Relaxed structures: P63/mmc C(0001) on Cmcm BaPdS2(110)

14 cells of C(0001) on 2 of BaPdS2(110), with [5-4-10] along [1-10]; the film is strained by −0.4% and −2.8% in the plane and +0.0% along its normal. The learned potential PET-MAD placed the film on the substrate, for up to three pairs of terminations. DFT then relaxed up to 6 Å on each side of the interface, with the rest of the substrate held and the rest of the film rigid, and the same atoms of each slab alone.

The interface (Ba16C112Pd16S32), relaxed in r2SCAN+rVV10:
176
Lattice="0 6.3187 0 -11.2096 0 0 0 0 48" pbc="T T F"
S -7.006 4.353 6.707
S -1.401 4.353 6.707
Ba -7.003 1.13 6.917
Ba -1.399 1.13 6.917
S -9.805 6.271 7.738
S -4.2 6.271 7.738
Pd -11.199 4.503 8.583
Pd -8.411 4.508 8.587
Pd -5.594 4.503 8.583
Pd -2.806 4.508 8.587
S -7.004 2.796 9.455
S -1.399 2.796 9.455
S -9.807 4.587 10.535
S -4.202 4.587 10.535
Ba -9.806 1.384 10.639
Ba -4.201 1.384 10.639
Ba -7.006 4.122 12.343
Ba -1.401 4.122 12.343
S -7.006 0.945 12.433
S -1.401 0.945 12.433
S -9.808 2.681 13.536
S -4.204 2.681 13.536
Pd -8.407 0.95 14.343
Pd -5.605 0.95 14.343
Pd -2.802 0.95 14.343
Pd 0 0.95 14.343
S -7.006 5.538 15.149
S -1.401 5.538 15.149
S -9.808 0.955 16.252
S -4.204 0.955 16.252
Ba -9.808 4.097 16.342
Ba -4.204 4.097 16.342
Ba -7.006 0.487 18.064
Ba -1.401 0.487 18.064
S -7.006 3.629 18.154
S -1.401 3.629 18.154
S -9.808 5.365 19.256
S -4.204 5.365 19.256
Pd -8.407 3.634 20.063
Pd -5.605 3.634 20.063
Pd -2.802 3.634 20.063
Pd 0 3.634 20.063
S -7.006 1.904 20.87
S -1.401 1.904 20.87
S -9.808 3.639 21.972
S -4.204 3.639 21.972
Ba -9.808 0.463 22.063
Ba -4.204 0.463 22.063
Ba -7.003 3.172 23.815
Ba -1.403 3.171 23.817
S -7.002 6.293 23.882
S -1.404 6.291 23.878
S -9.808 1.735 24.963
S -4.204 1.749 24.974
Pd -8.398 0.025 25.825
Pd -5.612 0.037 25.829
Pd -2.793 0.037 25.825
Pd -0.008 0.022 25.822
S -7.004 4.607 26.712
S -1.402 4.606 26.712
Ba -9.799 3.355 27.553
Ba -4.206 3.396 27.571
S -9.811 0.133 27.662
S -4.198 0.17 27.667
C -8.667 0.126 30.832
C -4.936 0.132 30.833
C -6.267 0.575 30.811
C -2.534 0.579 30.826
C -3.864 1.026 30.833
C -0.133 1.029 30.826
C -8.941 1.482 30.818
C -1.463 1.476 30.816
C -10.273 1.927 30.821
C -6.54 1.933 30.787
C -7.871 2.381 30.792
C -4.136 2.385 30.81
C -5.469 2.832 30.788
C -1.73 2.835 30.802
C -10.543 3.287 30.82
C -3.062 3.283 30.801
C -8.141 3.742 30.799
C -0.664 3.739 30.809
C -9.473 4.19 30.827
C -5.738 4.194 30.796
C -7.07 4.639 30.797
C -3.336 4.643 30.809
C -4.667 5.092 30.82
C -0.933 5.098 30.822
C -9.738 5.549 30.843
C -2.264 5.541 30.817
C -11.07 5.992 30.841
C -7.338 5.997 30.813
C -4.907 0.085 34.139
C -1.174 0.094 34.145
C -9.983 0.544 34.145
C -2.505 0.541 34.142
C -7.579 0.996 34.139
C -0.103 0.993 34.144
C -8.911 1.441 34.141
C -5.174 1.444 34.139
C -6.505 1.891 34.138
C -2.775 1.9 34.142
C -4.106 2.345 34.138
C -0.37 2.352 34.144
C -9.18 2.801 34.142
C -1.702 2.795 34.141
C -10.51 3.25 34.142
C -6.778 3.25 34.136
C -8.109 3.697 34.139
C -4.373 3.705 34.139
C -5.706 4.146 34.136
C -1.973 4.154 34.142
C -10.782 4.609 34.145
C -3.302 4.603 34.14
C -8.378 5.057 34.142
C -0.904 5.053 34.145
C -9.709 5.504 34.145
C -5.977 5.506 34.139
C -7.307 5.955 34.141
C -3.574 5.961 34.143
C -8.662 0.166 37.487
C -4.929 0.171 37.487
C -6.26 0.618 37.487
C -2.527 0.622 37.487
C -3.858 1.069 37.487
C -0.124 1.074 37.487
C -8.932 1.525 37.487
C -1.456 1.52 37.487
C -10.264 1.972 37.487
C -6.53 1.976 37.487
C -7.862 2.423 37.487
C -4.128 2.428 37.487
C -5.46 2.874 37.487
C -1.726 2.879 37.487
C -10.533 3.33 37.487
C -3.058 3.326 37.487
C -8.131 3.782 37.487
C -0.655 3.777 37.487
C -9.463 4.228 37.487
C -5.729 4.233 37.487
C -7.061 4.68 37.487
C -3.327 4.684 37.487
C -4.659 5.131 37.487
C -0.925 5.136 37.487
C -9.733 5.587 37.487
C -2.257 5.582 37.487
C -11.064 6.034 37.487
C -7.331 6.038 37.487
C -4.964 0.194 41.021
C -1.23 0.199 41.022
C -2.562 0.646 41.021
C -10.038 0.65 41.022
C -7.636 1.102 41.022
C -0.16 1.097 41.021
C -8.967 1.548 41.021
C -5.234 1.553 41.022
C -6.565 2 41.021
C -2.832 2.004 41.022
C -4.163 2.451 41.021
C -0.429 2.456 41.022
C -9.237 2.907 41.022
C -1.761 2.902 41.021
C -10.569 3.354 41.021
C -6.835 3.358 41.022
C -8.166 3.805 41.021
C -4.433 3.81 41.022
C -5.764 4.256 41.021
C -2.031 4.261 41.022
C -10.838 4.712 41.022
C -3.362 4.708 41.021
C -8.436 5.164 41.022
C -0.96 5.159 41.021
C -9.768 5.61 41.021
C -6.034 5.615 41.022
C -7.366 6.062 41.021
C -3.632 6.066 41.022

The strained slab of P63/mmc C(0001) alone (C112), relaxed in r2SCAN+rVV10:
112
Lattice="0 6.3187 0 -11.2096 0 0 0 0 24" pbc="T T F"
C -8.656 0.207 7.055
C -4.92 0.216 7.056
C -6.252 0.658 7.056
C -2.518 0.664 7.056
C -3.849 1.113 7.056
C -0.117 1.119 7.055
C -8.922 1.568 7.055
C -1.448 1.563 7.056
C -10.253 2.013 7.058
C -6.523 2.018 7.056
C -7.852 2.467 7.057
C -4.121 2.472 7.056
C -5.453 2.916 7.056
C -1.718 2.922 7.056
C -10.528 3.372 7.054
C -3.049 3.368 7.055
C -8.125 3.826 7.055
C -0.648 3.822 7.055
C -9.456 4.269 7.056
C -5.722 4.275 7.057
C -7.052 4.721 7.054
C -3.321 4.727 7.055
C -4.652 5.174 7.056
C -0.916 5.182 7.057
C -9.726 5.628 7.058
C -2.249 5.622 7.056
C -11.055 6.078 7.055
C -7.325 6.081 7.057
C -4.903 0.162 10.393
C -1.167 0.168 10.391
C -9.976 0.617 10.391
C -2.497 0.613 10.393
C -7.573 1.072 10.391
C -0.097 1.066 10.393
C -8.905 1.514 10.393
C -5.17 1.522 10.392
C -6.5 1.968 10.393
C -2.77 1.973 10.392
C -4.1 2.42 10.392
C -0.367 2.426 10.391
C -9.174 2.873 10.392
C -1.699 2.871 10.393
C -10.504 3.321 10.393
C -6.774 3.327 10.391
C -8.105 3.772 10.392
C -4.37 3.781 10.391
C -5.702 4.223 10.393
C -1.97 4.23 10.392
C -10.779 4.679 10.391
C -3.299 4.679 10.393
C -8.374 5.132 10.391
C -0.899 5.127 10.393
C -9.706 5.575 10.393
C -5.973 5.583 10.392
C -7.303 6.03 10.392
C -3.571 6.039 10.391
C -8.639 0.201 13.732
C -4.905 0.205 13.732
C -6.236 0.652 13.732
C -2.503 0.656 13.732
C -3.834 1.103 13.732
C -0.101 1.108 13.732
C -8.908 1.559 13.732
C -1.432 1.555 13.732
C -10.24 2.006 13.732
C -6.506 2.01 13.732
C -7.838 2.457 13.732
C -4.104 2.462 13.732
C -5.436 2.909 13.732
C -1.702 2.913 13.732
C -10.509 3.365 13.732
C -3.034 3.36 13.732
C -8.107 3.816 13.732
C -0.632 3.811 13.732
C -9.439 4.263 13.732
C -5.705 4.267 13.732
C -7.037 4.714 13.732
C -3.303 4.718 13.732
C -4.635 5.165 13.732
C -0.901 5.17 13.732
C -9.709 5.621 13.732
C -2.233 5.617 13.732
C -11.04 6.068 13.732
C -7.307 6.073 13.732
C -4.94 0.229 17.267
C -1.206 0.233 17.267
C -10.014 0.685 17.267
C -2.538 0.68 17.267
C -7.612 1.136 17.267
C -0.136 1.131 17.267
C -8.943 1.583 17.267
C -5.21 1.587 17.267
C -6.541 2.034 17.267
C -2.808 2.039 17.267
C -4.139 2.485 17.267
C -0.406 2.49 17.267
C -9.213 2.941 17.267
C -1.737 2.937 17.267
C -10.545 3.388 17.267
C -6.811 3.393 17.267
C -8.143 3.839 17.267
C -4.409 3.844 17.267
C -5.74 4.291 17.267
C -2.007 4.295 17.267
C -10.814 4.747 17.267
C -3.338 4.742 17.267
C -8.412 5.198 17.267
C -0.936 5.193 17.267
C -9.744 5.645 17.267
C -6.01 5.649 17.267
C -7.342 6.096 17.267
C -3.608 6.101 17.267
